Relaxed structures: Pd(001) on Ta2O5(111) (B-type pentoxide structure)

The metal film is strained to fit the substrate, and the learned potential PET-MAD placed it. DFT then relaxed the substrate's upper half and the film's two nearest planes, with the rest of the film rigid.

The substrate's slab alone (60 O and 24 Ta atoms), relaxed in r2SCAN+rVV10:
84
Lattice="6.3819 7.3254 0 -7.2874 7.3254 0 0 0 27.9933" pbc="T T F"
O -4.645 8.37 5.5
O 2.19 8.37 5.5
O -6.774 6.979 5.936
O 0.061 6.979 5.936
O -4.421 4.797 5.952
O 2.413 4.797 5.952
O 0.587 2.85 6.247
O 0.134 10.175 6.247
O -2.36 2.781 6.409
Ta -4.764 6.576 6.381
Ta 2.071 6.576 6.381
Ta -4.797 9.995 6.421
Ta 2.038 9.995 6.421
O -2.813 10.106 6.409
O -2.901 6.971 7.013
O 3.934 6.97 7.013
O -1.029 4.953 7.202
O -1.481 12.278 7.202
Ta -1.045 6.835 7.433
Ta 5.79 6.835 7.433
Ta -0.874 3.128 7.468
Ta -1.327 10.454 7.468
O -5.647 6.394 7.989
O 1.188 6.394 7.989
O -4.906 9.376 8.139
O 1.929 9.375 8.139
O -0.198 1.28 8.318
O -0.65 8.605 8.318
O 0.588 3.772 9.036
O 0.135 11.097 9.036
O -1.99 3.111 9.109
O -2.442 10.436 9.109
O -1.056 6.126 9.492
O -1.509 13.452 9.492
Ta 1.219 1.891 9.84
O -3.92 5.445 9.83
O 2.915 5.445 9.83
Ta 1.007 5.528 9.813
Ta 0.767 9.217 9.84
Ta 0.554 12.854 9.813
O -5.733 7.46 10.263
O 1.102 7.46 10.263
O -2.856 8.037 10.404
O 3.978 8.036 10.404
Ta -2.269 2.664 10.826
Ta -2.484 6.279 10.81
Ta 4.35 6.279 10.811
O -4.656 10.024 10.835
Ta -2.721 9.99 10.826
O 2.178 10.023 10.835
O -0.277 2.119 11.063
O -0.73 9.444 11.063
O 0.637 5.052 11.563
O 0.187 12.377 11.563
O -1.92 4.396 11.655
O -2.371 11.721 11.654
O -1.158 6.858 12.308
O 5.677 6.857 12.308
O -3.745 6.139 12.486
O 3.091 6.133 12.486
O -2.787 9.117 12.823
O 4.049 9.115 12.822
O -5.632 8.6 13.108
O 1.203 8.596 13.112
Ta -0.309 1.282 13.23
Ta -0.459 5.018 13.224
Ta -0.761 8.607 13.23
Ta -0.91 12.343 13.223
O -0.264 3.218 13.563
O -0.715 10.543 13.562
Ta -4.163 9.072 14.069
Ta 2.673 9.066 14.072
Ta -3.854 5.64 14.208
Ta 2.982 5.635 14.209
O 1 5.573 14.255
O 0.548 12.899 14.256
O -1.984 5.325 14.395
O -2.435 12.649 14.394
O 2.884 3.535 14.566
O 2.431 10.853 14.561
O -0.584 0.81 14.874
O -1.036 8.136 14.875
O -3.915 7.432 15.026
O 2.92 7.425 15.027

The substrate's slab alone (60 O and 24 Ta atoms), relaxed in r2SCAN+rVV10:
84
Lattice="6.3819 7.3254 0 -7.2874 7.3254 0 0 0 27.9933" pbc="T T F"
O -4.645 8.37 5.5
O 2.19 8.37 5.5
O -6.774 6.979 5.936
O 0.061 6.979 5.936
O -4.421 4.797 5.952
O 2.413 4.797 5.952
O 0.587 2.85 6.247
O 0.134 10.175 6.247
O -2.36 2.781 6.409
Ta -4.764 6.576 6.381
Ta 2.071 6.576 6.381
Ta -4.797 9.995 6.421
Ta 2.038 9.995 6.421
O -2.813 10.106 6.409
O -2.901 6.971 7.013
O 3.934 6.97 7.013
O -1.029 4.953 7.202
O -1.481 12.278 7.202
Ta -1.045 6.835 7.433
Ta 5.79 6.835 7.433
Ta -0.874 3.128 7.468
Ta -1.327 10.454 7.468
O -5.647 6.394 7.989
O 1.188 6.394 7.989
O -4.906 9.376 8.139
O 1.929 9.375 8.139
O -0.198 1.28 8.318
O -0.65 8.605 8.318
O 0.588 3.772 9.036
O 0.135 11.097 9.036
O -1.99 3.111 9.109
O -2.442 10.436 9.109
O -1.056 6.126 9.492
O -1.509 13.452 9.492
Ta 1.219 1.891 9.84
O -3.92 5.445 9.83
O 2.915 5.445 9.83
Ta 1.007 5.528 9.813
Ta 0.767 9.217 9.84
Ta 0.554 12.854 9.813
O -5.733 7.46 10.263
O 1.102 7.46 10.263
O -2.856 8.037 10.404
O 3.978 8.036 10.404
Ta -2.306 2.683 10.839
Ta -2.499 6.288 10.827
Ta 4.335 6.288 10.827
Ta -2.759 10.008 10.839
O -4.685 10.059 10.811
O 2.149 10.059 10.811
O -0.258 2.06 11.168
O -0.711 9.385 11.168
O -1.886 4.407 11.632
O 0.685 5.067 11.561
O -2.339 11.733 11.632
O 0.232 12.392 11.561
O -1.101 6.898 12.345
O 5.734 6.898 12.345
O -3.676 6.123 12.532
O 3.158 6.123 12.532
O -2.946 9.121 12.663
O 3.889 9.121 12.663
Ta -0.262 1.354 13.222
Ta -0.414 5.06 13.211
Ta -0.714 8.679 13.222
Ta -0.867 12.385 13.211
O -0.267 3.235 13.466
O -0.72 10.56 13.466
O -5.693 8.538 13.639
O 1.142 8.538 13.639
Ta -3.783 5.515 14.248
Ta 3.052 5.515 14.248
O 1.064 5.409 14.27
Ta -3.83 8.933 14.268
Ta 3.004 8.933 14.268
O 0.611 12.735 14.27
O -1.88 5.336 14.426
O -2.333 12.661 14.426
O -1.816 8.53 14.716
O 5.018 8.53 14.716
O -4.167 10.711 14.707
O 2.668 10.711 14.707
O -3.941 7.147 15.16
O 2.893 7.147 15.16

The strained film alone (52 Pd atoms), relaxed in r2SCAN+rVV10:
52
Lattice="6.3819 7.3254 0 -7.2874 7.3254 0 0 0 27.9933" pbc="T T F"
Pd -1.508 1.547 17.318
Pd 1.086 2.11 17.318
Pd -2.208 4.364 17.318
Pd 0.386 4.927 17.318
Pd 2.98 5.491 17.318
Pd -5.502 6.618 17.318
Pd -2.908 7.181 17.318
Pd -0.314 7.745 17.318
Pd 2.28 8.308 17.318
Pd -3.607 9.999 17.318
Pd -1.014 10.562 17.318
Pd 1.58 11.126 17.318
Pd -1.714 13.38 17.318
Pd 0.14 0.42 19.211
Pd -0.56 3.238 19.211
Pd 2.034 3.801 19.211
Pd -3.854 5.492 19.211
Pd -1.26 6.055 19.211
Pd 1.334 6.618 19.211
Pd 3.928 7.182 19.211
Pd -4.554 8.309 19.211
Pd -1.96 8.872 19.211
Pd 0.634 9.436 19.211
Pd 3.228 9.999 19.211
Pd -2.66 11.69 19.211
Pd -0.066 12.253 19.211
Pd -1.506 1.548 21.11
Pd 1.088 2.112 21.11
Pd -2.206 4.366 21.11
Pd 0.388 4.929 21.11
Pd 2.982 5.493 21.11
Pd -5.5 6.62 21.11
Pd -2.906 7.183 21.11
Pd -0.312 7.747 21.11
Pd 2.282 8.31 21.11
Pd -3.606 10.001 21.11
Pd -1.012 10.564 21.11
Pd 1.582 11.127 21.11
Pd -1.712 13.381 21.11
Pd 0.141 0.421 23.056
Pd -0.559 3.239 23.056
Pd 2.035 3.802 23.056
Pd -3.853 5.493 23.056
Pd -1.259 6.056 23.056
Pd 1.335 6.62 23.056
Pd 3.929 7.183 23.056
Pd -4.553 8.31 23.056
Pd -1.959 8.874 23.056
Pd 0.635 9.437 23.056
Pd 3.229 10 23.056
Pd -2.659 11.691 23.056
Pd -0.065 12.254 23.056
